Relaxed structures from a DFT study of interstitial H in amorphous In-Ga-Zn oxide (In:Ga:Zn = 2:1:1)

They can include metastable forms and reference structures, such as a clean host or a free molecule. Learned potentials proposed many of the starting structures, and made any amorphous part.

A periodic cell (Ga18HIn36O99Zn18, charge +1), relaxed in HSE06:
172
Lattice="12.999 0 0 0 12.999 0 0 0 12.999" pbc="T T T"
In 7.474 9.328 0.013
Zn 0.817 1.094 0.144
O 1.368 2.945 0.142
O 5.545 9.97 0.071
In 6.589 0.459 0.172
In 10.199 4.581 0.339
O 9.518 9.508 0.371
O 7.87 11.792 0.385
O 0.716 10.303 0.481
In 3.408 2.484 0.568
In 6.605 3.687 0.833
In 0.571 4.735 0.795
O 10.811 12.251 0.844
In 10.527 1.281 0.943
O 8.321 4.925 0.932
In 2.399 11.716 0.942
O 4.533 4.431 1.08
In 0.107 8.203 1.094
O 5.331 1.739 1.226
O 11.703 3.35 1.428
O 12.431 6.257 1.603
O 8.462 0.997 1.731
Ga 7.982 6.664 1.688
Zn 3.782 8.056 1.727
O 0.737 12.845 1.722
Zn 5.489 10.774 1.8
H 4.364 4.82 1.943
In 12.302 11.235 1.87
O 1.927 7.8 2.028
Ga 8.358 12.127 2.166
O 9.731 6.872 2.283
O 11.831 9.248 2.307
O 7.607 8.729 2.366
In 9.751 9.038 2.394
O 3.872 11.907 2.358
O 2.936 1.998 2.69
O 1.763 4.831 2.701
O 6.636 11.958 2.809
Zn 4.668 0.81 2.879
O 7.085 3.656 2.886
O 6.542 6.412 2.891
O 4.821 9.168 2.924
O 11.034 1.239 3.003
O 9.583 11.165 3.124
Ga 11.834 2.877 3.214
Zn 1.423 0.728 3.284
In 11.346 6.22 3.398
Ga 1.741 6.595 3.409
In 7.967 1.941 3.539
Ga 6.283 8.2 3.584
Ga 2.118 3.351 3.715
Zn 3.8 10.688 3.948
O 0.47 2.413 4.026
O 12.521 11.328 4.046
O 11.138 4.289 4.074
Ga 6.961 5.034 4.093
O 5.994 1.304 4.263
O 0.146 6.825 4.268
O 3.24 6.828 4.418
In 10.774 12.698 4.395
O 9.961 8.761 4.537
O 8.609 0.189 4.614
O 2.15 12.799 4.74
O 2.545 9.692 4.98
Zn 11.593 9.765 5.005
Zn 8.968 10.406 4.976
In 6.617 12.298 4.98
O 9.006 2.836 5.135
O 5.624 4.534 5.248
O 8.232 5.779 5.235
O 2.916 3.614 5.305
O 4.681 11.795 5.262
Zn 3.841 5.306 5.41
O 5.887 7.88 5.37
O 7.161 10.285 5.37
In 1.153 11.144 5.508
Zn 5.48 2.629 5.606
O 10.936 6.381 5.779
Zn 9.287 7.443 5.794
O 10.434 11.228 5.925
O 11.646 0.61 6.046
Zn 12.946 2.023 5.995
In 10.136 4.4 5.955
Ga 12.671 7.028 6.036
In 3.72 8.244 5.996
Ga 3.477 12.924 6.041
O 12.679 8.831 6.274
In 8.577 1.328 6.447
Zn 6.806 6.463 6.502
O 4.299 1.417 6.758
Ga 6.716 9.37 6.884
Zn 2.72 2.712 7.042
O 7.153 12.806 7.026
O 1.361 1.423 7.094
O 6.902 2.438 7.101
O 11.87 3.388 7.081
O 3.781 6.349 7.127
O 0.713 6.076 7.16
O 2.675 11.773 7.233
O 8.043 8.038 7.254
O 0.056 11.411 7.285
Ga 11.316 12.193 7.343
O 5.038 9.03 7.624
O 9.099 4.383 7.764
O 2.383 8.816 7.833
O 9.817 0.576 7.885
Zn 0.538 9.531 7.861
O 6.395 5.389 8.009
Ga 7.351 3.849 8.152
In 5.758 0.941 8.347
Zn 11.276 1.931 8.271
O 2.621 4.04 8.477
In 12.928 4.695 8.487
In 2.243 6.837 8.479
O 7.34 10.324 8.5
In 1.299 12.902 8.504
In 4.526 4.847 8.568
In 3.631 10.433 8.586
In 8.522 12.065 8.569
O 10.385 11.034 8.652
O 12.227 0.298 9.057
O 5.285 2.918 9.174
O 4.803 12.158 9.182
O 11.184 5.52 9.268
In 8.355 8.709 9.399
Zn 5.267 7.821 9.507
Ga 9.647 4.5 9.561
O 12.948 9.28 9.637
O 7.357 0.352 9.771
Ga 11.28 9.928 9.805
O 2.513 1.038 9.854
O 10.446 2.774 9.856
O 0.362 3.259 9.933
O 7.907 3.583 9.916
O 0.877 6.224 9.862
O 2.007 11.353 9.878
O 4.024 6.342 9.986
O 10.257 8.433 10.12
O 7.038 7.354 10.188
In 2.368 3.001 10.299
O 4.828 9.571 10.328
In 6.266 11.251 10.473
Ga 11.588 12.883 10.726
In 8.688 1.8 10.818
Zn 5.929 3.254 10.932
In 11.302 6.739 10.908
In 3.457 12.611 11.01
O 8.027 10.241 11.074
O 9.772 12.993 11.063
O 9.331 5.62 11.182
O 2.372 8.479 11.242
O 11.707 11.084 11.243
In 11.919 2.999 11.35
In 1.034 10.089 11.299
Ga 1.354 6.98 11.444
Ga 7.561 6.173 11.53
O 3.865 3.465 11.66
O 5.386 12.588 11.798
O 6.182 4.981 11.946
O 12.284 1.046 12.007
Ga 4.066 9.192 12.017
O 12.747 7.768 12.054
O 7.088 2.264 12.235
O 11.885 4.935 12.174
In 4.108 5.647 12.165
O 3.063 10.794 12.248
In 9.69 11.262 12.308
O 9.969 2.632 12.481
O 2.015 5.727 12.573
O 2.695 0.535 12.823
O 7.591 7.283 12.992
O 4.337 7.574 12.969

A periodic cell (Ga18HIn36O99Zn18, charge +1), relaxed in r2SCAN:
172
Lattice="12.999 0 0 0 12.999 0 0 0 12.999" pbc="T T T"
O 7.539 7.298 0.045
Zn 0.873 1.067 0.078
In 7.495 9.352 0.065
In 6.587 0.402 0.231
O 5.473 10.042 0.156
In 10.312 4.618 0.286
O 9.588 9.452 0.337
O 7.873 11.697 0.411
O 0.678 10.235 0.481
In 3.483 2.499 0.638
O 8.34 4.894 0.708
In 0.565 4.672 0.773
O 10.809 12.224 0.809
In 10.586 1.27 0.915
In 6.522 3.65 0.891
In 2.36 11.652 0.915
O 4.545 4.32 1.102
In 0.037 8.139 1.091
O 5.356 1.623 1.344
O 11.77 3.307 1.398
O 12.244 6.177 1.492
Ga 8.004 6.493 1.627
O 0.688 12.824 1.648
O 8.497 0.97 1.679
Zn 3.753 8.027 1.751
In 12.262 11.179 1.86
O 1.891 7.706 1.959
Zn 5.54 10.651 2.099
Ga 8.365 12.122 2.181
O 9.638 6.897 2.342
O 3.872 11.817 2.259
O 7.5 9.052 2.36
In 9.676 9.053 2.4
O 11.792 9.169 2.37
O 2.921 1.942 2.729
O 1.641 4.789 2.695
O 6.625 12.059 2.821
O 7.333 3.76 2.853
O 6.656 6.46 2.902
Zn 4.721 0.744 3.047
O 10.99 1.283 3.012
O 4.778 9.064 2.976
O 9.614 11.181 3.118
Zn 1.357 0.716 3.206
Ga 11.847 2.903 3.216
In 11.317 6.259 3.389
Ga 1.753 6.545 3.384
In 8.129 1.979 3.504
Ga 6.323 8.214 3.571
Ga 2.139 3.34 3.7
O 0.474 2.396 4.015
Zn 3.541 11.007 3.978
O 12.453 11.301 4.013
O 11.155 4.325 4.061
Ga 7.024 5.058 4.106
O 0.149 6.856 4.208
O 6.195 1.476 4.28
O 3.235 6.827 4.402
In 10.8 12.722 4.408
O 8.657 0.182 4.636
O 9.845 8.798 4.553
O 1.982 12.672 4.629
O 4.522 12.447 4.849
O 2.542 9.727 4.899
Zn 11.513 9.738 4.93
Zn 8.92 10.506 4.974
In 6.577 12.419 5.007
O 9.133 2.834 5.14
O 2.884 3.68 5.307
O 5.673 4.604 5.269
O 8.286 5.767 5.288
O 7.093 10.391 5.318
Zn 3.872 5.334 5.411
O 5.976 7.865 5.367
In 1.045 11.035 5.511
Zn 5.549 2.694 5.625
O 10.962 6.451 5.769
Zn 9.261 7.457 5.81
In 3.737 8.295 5.902
O 10.433 11.227 5.937
Ga 3.2 0.187 6.006
Zn 0.034 2 5.964
In 10.166 4.444 5.971
Ga 12.716 7.078 5.989
O 11.74 0.59 6.065
O 12.746 8.91 6.159
In 8.589 1.366 6.447
Zn 6.783 6.428 6.511
O 4.311 1.54 6.756
Ga 6.703 9.397 6.808
O 1.599 1.301 6.869
O 11.972 3.366 7.035
O 7.13 12.829 7.046
O 6.943 2.472 7.117
Zn 2.756 2.819 7.072
O 0.753 6.152 7.138
O 3.825 6.392 7.136
O 2.709 11.803 7.144
O 8.018 8.074 7.26
O 4.943 9.387 7.286
O 0.057 11.391 7.335
Ga 11.326 12.191 7.347
O 9.108 4.351 7.776
O 2.363 8.839 7.781
O 9.848 0.577 7.866
Zn 0.524 9.504 7.852
O 6.415 5.429 8.071
Zn 11.306 1.949 8.23
Ga 7.337 3.858 8.231
In 5.73 0.979 8.323
In 0.017 4.689 8.436
O 2.58 4.065 8.517
In 2.276 6.896 8.507
O 7.329 10.343 8.49
In 3.616 10.448 8.518
In 1.323 12.881 8.475
In 4.518 4.868 8.587
O 10.387 11.03 8.648
In 8.546 12.093 8.567
O 12.257 0.311 9.02
O 5.378 2.973 9.152
O 11.222 5.488 9.183
O 4.765 12.184 9.215
In 8.344 8.687 9.378
Ga 9.693 4.478 9.557
O 12.906 9.157 9.59
O 7.317 0.33 9.794
O 2.53 1.029 9.814
O 10.454 2.729 9.821
O 0.354 3.15 9.821
Ga 11.268 9.89 9.764
O 1.989 11.309 9.841
O 0.865 6.194 9.857
O 7.953 3.617 9.983
Zn 5.338 7.595 9.974
O 3.967 6.282 10.071
O 10.253 8.403 10.098
O 7.161 7.27 10.271
O 4.876 9.475 10.314
In 6.31 11.232 10.325
In 2.325 2.985 10.388
Ga 11.607 12.855 10.682
In 11.412 6.731 10.804
In 8.684 1.795 10.853
Zn 5.903 3.254 10.97
In 3.455 12.577 11
O 9.775 12.939 10.996
O 2.347 8.431 11.088
O 8.007 10.191 11.088
O 9.465 5.612 11.213
O 11.772 11.049 11.193
In 11.949 2.947 11.297
In 0.956 10.034 11.267
Ga 1.395 6.911 11.446
O 3.917 3.377 11.619
Ga 7.681 6.081 11.633
O 6.208 4.986 11.919
Ga 3.931 9.111 11.932
O 5.397 12.281 11.933
O 12.297 0.993 11.987
O 12.799 7.776 12.023
O 12.014 4.889 12.085
O 7.04 2.196 12.239
O 3.013 10.723 12.195
In 9.703 11.227 12.283
In 4.147 5.525 12.388
O 10.009 2.629 12.453
O 2.031 5.692 12.606
H 5.407 10.966 12.723
O 2.745 0.489 12.812
O 1.421 2.915 12.993
O 4.323 7.603 12.957

A periodic cell (Ga18HIn36O99Zn18, charge +1), relaxed in HSE06:
172
Lattice="12.999 0 0 0 12.999 0 0 0 12.999" pbc="T T T"
O 7.575 7.303 0.042
Zn 0.865 1.06 0.094
In 7.501 9.355 0.073
In 6.559 0.41 0.206
O 1.398 2.897 0.217
In 10.246 4.509 0.246
O 5.495 10.044 0.16
O 9.567 9.498 0.346
O 0.686 10.244 0.439
O 7.871 11.754 0.416
In 3.465 2.501 0.647
O 8.327 4.884 0.737
In 0.561 4.695 0.787
O 10.847 12.253 0.792
In 6.508 3.652 0.902
In 2.365 11.657 0.884
In 10.554 1.271 0.971
O 4.544 4.315 1.072
In 0.064 8.156 1.065
O 5.348 1.622 1.331
O 11.671 3.303 1.426
O 12.322 6.21 1.515
Ga 8.04 6.507 1.627
O 8.505 0.986 1.731
Zn 3.761 8.012 1.719
O 0.713 12.797 1.661
In 12.276 11.189 1.85
O 1.897 7.735 1.966
Zn 5.506 10.654 2.104
O 3.843 11.797 2.249
Ga 8.335 12.14 2.199
O 9.668 6.91 2.348
O 11.795 9.198 2.292
O 7.532 9.025 2.357
In 9.699 9.065 2.398
O 1.643 4.817 2.714
O 2.945 1.945 2.754
O 6.609 12.049 2.842
O 7.314 3.744 2.861
O 6.685 6.453 2.892
O 4.797 9.032 2.944
O 11.022 1.258 3.043
Zn 4.727 0.776 3.059
O 9.603 11.196 3.106
Zn 1.38 0.723 3.208
Ga 11.841 2.894 3.229
In 11.341 6.231 3.358
Ga 1.736 6.575 3.387
In 8.121 1.986 3.533
Ga 6.331 8.2 3.549
Ga 2.138 3.354 3.684
O 0.48 2.405 4.011
Zn 3.495 11.062 3.987
O 12.436 11.282 4.019
O 11.172 4.325 4.078
Ga 7.027 5.057 4.1
O 0.128 6.876 4.21
O 6.207 1.48 4.298
O 3.203 6.851 4.427
In 10.798 12.713 4.425
O 9.845 8.813 4.55
O 1.979 12.66 4.638
O 8.653 0.182 4.65
O 4.517 12.48 4.843
O 2.544 9.751 4.92
Zn 8.912 10.52 4.944
Zn 11.492 9.75 5
In 6.563 12.427 5.018
O 9.138 2.829 5.159
O 2.907 3.688 5.276
O 5.678 4.611 5.261
O 8.282 5.762 5.288
O 5.982 7.879 5.348
O 7.099 10.423 5.347
Zn 3.877 5.35 5.394
In 1.028 11.035 5.5
Zn 5.556 2.701 5.638
O 10.953 6.439 5.787
Zn 9.262 7.456 5.796
In 3.746 8.313 5.892
Ga 3.198 0.184 6.02
Zn 0.033 1.997 5.967
In 10.172 4.445 5.967
Ga 12.699 7.066 5.989
O 10.418 11.238 5.95
O 11.737 0.586 6.076
O 12.734 8.891 6.188
In 8.575 1.357 6.448
Zn 6.784 6.442 6.503
O 4.323 1.531 6.761
Ga 6.704 9.405 6.808
O 1.605 1.295 6.865
Zn 2.767 2.817 7.015
O 6.95 2.475 7.136
O 11.979 3.368 7.055
O 0.74 6.125 7.122
O 3.866 6.4 7.129
O 7.118 12.841 7.051
O 2.715 11.806 7.154
O 8.011 8.086 7.26
O 4.943 9.4 7.268
O 0.062 11.381 7.32
Ga 11.331 12.19 7.358
O 9.148 4.359 7.782
O 2.378 8.823 7.794
O 9.829 0.58 7.862
Zn 0.539 9.492 7.864
O 6.441 5.41 8.058
Zn 11.294 1.937 8.22
Ga 7.388 3.866 8.212
In 5.731 0.981 8.333
In 2.294 6.86 8.447
O 2.64 4.068 8.455
In 12.99 4.709 8.454
O 7.332 10.347 8.501
In 3.621 10.449 8.507
In 1.322 12.865 8.462
In 4.559 4.868 8.582
In 8.539 12.092 8.556
O 10.378 11.036 8.653
O 12.256 0.293 9.004
O 5.331 2.945 9.181
O 11.227 5.494 9.249
O 4.773 12.175 9.216
In 8.331 8.697 9.381
Ga 9.708 4.457 9.569
O 12.897 9.195 9.603
O 7.323 0.319 9.789
O 2.532 1 9.789
O 10.481 2.727 9.832
O 0.413 3.203 9.846
O 0.926 6.182 9.81
Ga 11.252 9.897 9.778
O 1.996 11.306 9.834
O 7.969 3.581 9.962
Zn 5.33 7.597 9.978
O 3.988 6.259 10.062
O 10.232 8.409 10.097
In 2.409 2.969 10.259
O 7.16 7.276 10.262
O 4.862 9.47 10.306
In 6.306 11.228 10.327
Ga 11.606 12.852 10.675
In 8.685 1.773 10.847
In 11.321 6.729 10.871
Zn 5.899 3.249 10.977
In 3.456 12.569 10.989
O 9.779 12.939 10.991
O 2.309 8.434 11.129
O 7.985 10.196 11.103
O 9.429 5.588 11.225
O 11.746 11.055 11.197
In 11.987 2.934 11.281
In 0.961 10.052 11.25
Ga 1.367 6.897 11.413
O 3.869 3.37 11.623
Ga 7.651 6.095 11.629
O 12.356 0.998 11.924
O 6.197 4.986 11.911
Ga 3.911 9.103 11.913
O 5.394 12.282 11.918
O 12.763 7.717 12.016
O 11.969 4.844 12.121
O 7.046 2.199 12.245
O 3.034 10.727 12.183
In 9.693 11.263 12.302
O 10.004 2.553 12.44
In 4.121 5.511 12.365
O 2.011 5.692 12.587
H 5.421 10.951 12.722
O 2.738 0.489 12.787
O 4.326 7.593 12.921

A periodic cell (Ga18HIn36O99Zn18, charge +1), relaxed in r2SCAN:
172
Lattice="12.999 0 0 0 12.999 0 0 0 12.999" pbc="T T T"
O 7.548 7.288 0.03
Zn 0.883 1.082 0.108
In 7.506 9.345 0.051
In 6.632 0.434 0.192
O 5.503 10.063 0.171
In 10.234 4.614 0.268
O 9.587 9.456 0.355
O 7.886 11.713 0.418
O 0.692 10.269 0.518
In 3.462 2.564 0.573
In 0.55 4.695 0.778
O 10.797 12.231 0.841
In 10.582 1.283 0.926
In 6.486 3.691 0.861
O 8.328 4.849 0.888
O 4.51 4.371 1.048
In 2.415 11.692 0.981
In 0.043 8.18 1.122
O 5.356 1.667 1.251
O 11.771 3.329 1.395
O 12.297 6.221 1.532
Ga 7.995 6.524 1.642
O 8.484 0.987 1.695
O 0.733 12.849 1.696
Zn 3.752 8.027 1.781
In 12.289 11.225 1.884
O 1.892 7.741 2.002
Zn 5.6 10.679 2.068
Ga 8.397 12.131 2.183
O 9.651 6.915 2.324
O 7.497 9.04 2.369
In 9.688 9.065 2.416
O 11.806 9.224 2.412
O 3.916 11.881 2.382
O 2.908 1.962 2.662
O 1.637 4.785 2.709
O 6.668 12.044 2.843
Zn 4.658 0.79 2.881
O 7.095 3.695 2.9
O 6.64 6.493 2.925
O 11.057 1.253 2.994
O 4.774 9.126 2.996
Ga 11.865 2.895 3.208
O 9.621 11.183 3.151
Zn 1.392 0.711 3.284
In 11.312 6.244 3.394
Ga 1.738 6.547 3.397
In 7.955 1.948 3.509
Ga 6.321 8.248 3.613
Ga 2.153 3.331 3.697
O 0.489 2.398 4.04
Zn 3.72 10.761 3.998
O 12.526 11.356 4.041
O 11.146 4.303 4.057
Ga 6.977 5.06 4.106
O 0.138 6.846 4.234
O 5.972 1.338 4.268
O 3.236 6.811 4.399
In 10.781 12.727 4.402
O 8.614 0.207 4.619
O 9.907 8.777 4.555
O 2.162 12.724 4.687
Zn 11.588 9.75 4.889
O 2.522 9.666 4.971
Zn 8.96 10.444 5.034
In 6.605 12.339 5.011
O 9.034 2.852 5.081
O 2.979 3.581 5.288
O 5.66 4.604 5.31
O 8.259 5.783 5.262
O 4.666 11.819 5.313
Zn 3.845 5.305 5.404
O 5.912 7.886 5.405
O 7.138 10.292 5.355
In 1.121 11.108 5.53
Zn 5.45 2.677 5.584
O 10.943 6.414 5.771
Zn 9.277 7.454 5.816
In 10.12 4.423 5.946
O 10.453 11.235 5.927
Zn 12.985 2.026 5.989
Ga 12.685 7.064 6.009
In 3.7 8.229 5.995
O 11.678 0.622 6.058
Ga 3.419 12.964 6.053
O 12.7 8.883 6.202
In 8.602 1.386 6.441
Zn 6.786 6.408 6.512
O 4.293 1.44 6.762
Ga 6.689 9.333 6.851
O 1.446 1.356 7.008
O 6.896 2.453 7.045
O 11.893 3.389 7.04
O 7.174 12.823 7.039
Zn 2.727 2.739 7.071
O 3.754 6.343 7.124
O 0.723 6.134 7.159
O 2.662 11.762 7.236
O 8.043 8.041 7.268
O 0.051 11.41 7.323
Ga 11.327 12.205 7.343
O 9.061 4.304 7.749
O 5.03 9.02 7.653
O 2.36 8.825 7.82
Zn 0.513 9.518 7.842
O 9.836 0.601 7.884
O 6.397 5.43 8.079
Ga 7.274 3.822 8.2
In 5.755 0.959 8.31
Zn 11.302 1.956 8.259
In 12.933 4.699 8.442
O 2.588 4.038 8.505
In 2.235 6.866 8.541
O 7.331 10.343 8.49
In 1.306 12.904 8.521
In 4.498 4.874 8.602
In 3.602 10.422 8.595
O 10.39 11.034 8.647
In 8.552 12.088 8.555
O 12.233 0.311 9.05
O 5.408 2.974 9.11
O 11.15 5.521 9.186
O 4.765 12.189 9.204
In 8.361 8.702 9.381
Ga 9.638 4.482 9.537
Zn 5.27 7.807 9.507
O 12.928 9.206 9.604
O 7.322 0.322 9.793
O 10.446 2.757 9.841
O 0.309 3.175 9.825
Ga 11.281 9.909 9.774
O 2.52 1.035 9.873
O 0.8 6.204 9.89
O 1.985 11.331 9.907
O 7.925 3.6 9.951
O 3.971 6.391 9.992
O 10.259 8.426 10.119
O 7.035 7.382 10.214
In 6.316 11.246 10.327
In 2.286 3.002 10.376
O 4.829 9.569 10.356
Ga 11.601 12.87 10.715
In 8.688 1.801 10.832
In 11.371 6.735 10.832
Zn 5.911 3.275 10.939
In 3.462 12.58 11.032
O 9.774 12.958 11.03
O 2.325 8.454 11.135
O 8.021 10.21 11.094
O 9.369 5.635 11.206
O 11.757 11.061 11.221
In 11.939 2.964 11.329
In 0.95 10.065 11.315
Ga 7.583 6.183 11.524
Ga 1.346 6.946 11.467
O 3.91 3.44 11.557
O 6.203 5.012 11.897
Ga 3.932 9.107 11.948
O 5.412 12.296 11.939
O 12.293 1.006 12.026
O 11.946 4.925 12.103
O 12.759 7.81 12.051
O 7.055 2.229 12.21
In 4.14 5.59 12.325
O 3.038 10.735 12.273
In 9.71 11.231 12.296
O 9.993 2.631 12.461
O 2.017 5.724 12.606
H 5.432 10.979 12.72
O 2.763 0.515 12.848
O 1.388 2.946 12.925
O 4.33 7.626 12.995

A periodic cell (Ga18HIn36O99Zn18, charge +1), relaxed in HSE06:
172
Lattice="12.999 0 0 0 12.999 0 0 0 12.999" pbc="T T T"
O 7.565 7.297 0.026
In 7.512 9.347 0.048
Zn 0.874 1.073 0.125
O 1.371 2.936 0.101
In 6.61 0.442 0.165
O 5.529 10.066 0.171
In 10.188 4.525 0.256
O 9.562 9.499 0.367
O 7.888 11.773 0.421
O 0.7 10.276 0.48
In 3.444 2.563 0.577
In 0.545 4.712 0.793
O 10.837 12.255 0.827
In 6.477 3.689 0.872
O 8.311 4.855 0.879
In 10.556 1.283 0.974
O 4.513 4.358 1.024
In 2.423 11.696 0.957
In 0.057 8.185 1.092
O 5.348 1.662 1.234
O 11.689 3.327 1.423
O 12.344 6.238 1.552
Ga 8.015 6.536 1.638
O 8.496 1.004 1.741
O 0.757 12.821 1.71
Zn 3.743 8.024 1.761
In 12.304 11.224 1.874
O 1.884 7.765 2.01
Zn 5.591 10.684 2.061
Ga 8.377 12.151 2.197
O 9.665 6.923 2.333
O 11.802 9.24 2.327
O 7.515 9.023 2.373
In 9.704 9.073 2.414
O 3.897 11.867 2.373
O 2.925 1.967 2.678
O 1.636 4.808 2.724
Zn 4.67 0.791 2.877
O 7.114 3.692 2.895
O 6.653 6.487 2.91
O 6.66 12.037 2.857
O 11.08 1.235 3.02
O 4.779 9.117 2.975
O 9.615 11.198 3.139
Ga 11.855 2.89 3.224
Zn 1.416 0.719 3.282
In 11.322 6.222 3.376
Ga 1.715 6.571 3.404
In 7.958 1.955 3.534
Ga 6.317 8.236 3.595
Ga 2.148 3.342 3.684
O 0.489 2.408 4.035
Zn 3.725 10.745 3.989
O 12.518 11.329 4.046
O 11.148 4.304 4.072
Ga 6.977 5.061 4.097
O 0.113 6.855 4.24
O 5.989 1.339 4.268
O 3.206 6.832 4.416
In 10.786 12.717 4.414
O 9.915 8.79 4.55
O 8.615 0.207 4.633
O 2.154 12.749 4.717
O 2.526 9.685 4.998
Zn 11.573 9.764 4.977
Zn 8.959 10.455 4.999
In 6.608 12.346 5.018
O 9.041 2.844 5.1
O 2.987 3.591 5.263
O 5.659 4.601 5.286
O 8.252 5.783 5.255
O 4.673 11.826 5.28
Zn 3.849 5.317 5.384
O 5.914 7.9 5.387
O 7.151 10.323 5.384
In 1.124 11.128 5.516
Zn 5.462 2.675 5.586
O 10.929 6.398 5.787
Zn 9.28 7.455 5.804
O 10.444 11.243 5.937
Zn 12.975 2.028 5.995
In 10.118 4.42 5.952
Ga 12.667 7.041 6.017
In 3.706 8.238 5.995
O 11.677 0.613 6.064
Ga 3.443 12.944 6.053
O 12.678 8.848 6.247
In 8.596 1.376 6.444
Zn 6.796 6.423 6.507
O 4.305 1.423 6.758
Ga 6.696 9.347 6.854
O 1.417 1.387 7.049
Zn 2.735 2.728 7.017
O 7.167 12.829 7.046
O 6.904 2.45 7.055
O 11.883 3.395 7.061
O 0.713 6.1 7.148
O 3.781 6.353 7.112
O 2.675 11.769 7.245
O 8.039 8.052 7.266
O 0.064 11.402 7.303
Ga 11.338 12.203 7.351
O 5.03 9.047 7.632
O 9.075 4.31 7.757
O 2.374 8.811 7.834
O 9.824 0.604 7.881
Zn 0.528 9.51 7.853
O 6.415 5.414 8.061
Ga 7.296 3.817 8.2
In 5.762 0.958 8.316
Zn 11.292 1.945 8.258
O 2.655 4.029 8.454
In 12.903 4.715 8.461
In 2.249 6.836 8.493
O 7.341 10.346 8.502
In 8.552 12.09 8.548
In 1.31 12.899 8.511
In 4.53 4.883 8.593
In 3.606 10.424 8.589
O 10.388 11.04 8.647
O 12.234 0.291 9.038
O 5.409 2.966 9.123
O 11.148 5.527 9.24
O 4.777 12.184 9.204
In 8.352 8.709 9.382
Ga 9.644 4.467 9.542
Zn 5.266 7.807 9.514
O 12.922 9.248 9.617
O 7.33 0.313 9.788
O 0.852 6.189 9.847
Ga 11.266 9.916 9.786
O 2.53 1.011 9.859
O 10.467 2.758 9.854
O 0.355 3.228 9.855
O 7.943 3.572 9.944
O 1.997 11.333 9.905
O 3.979 6.385 9.971
O 10.241 8.431 10.115
O 7.04 7.385 10.205
In 2.347 2.985 10.267
O 4.815 9.564 10.349
In 6.314 11.243 10.324
Ga 11.6 12.869 10.71
In 8.692 1.787 10.832
Zn 5.905 3.275 10.949
In 11.28 6.727 10.894
In 3.466 12.573 11.026
O 9.776 12.96 11.026
O 8.004 10.219 11.107
O 9.339 5.624 11.209
O 2.286 8.456 11.172
O 11.73 11.067 11.226
In 11.964 2.956 11.323
In 0.955 10.085 11.3
Ga 1.316 6.931 11.435
Ga 7.559 6.19 11.527
O 3.869 3.435 11.557
O 6.182 5.019 11.887
Ga 3.908 9.095 11.929
O 5.412 12.296 11.923
O 12.34 1.013 11.972
O 12.72 7.749 12.043
O 11.902 4.889 12.134
O 7.06 2.234 12.216
In 4.115 5.579 12.321
O 3.06 10.737 12.269
In 9.704 11.264 12.314
O 9.992 2.571 12.458
O 1.997 5.727 12.592
H 5.447 10.964 12.714
O 2.756 0.511 12.829
O 4.32 7.621 12.974
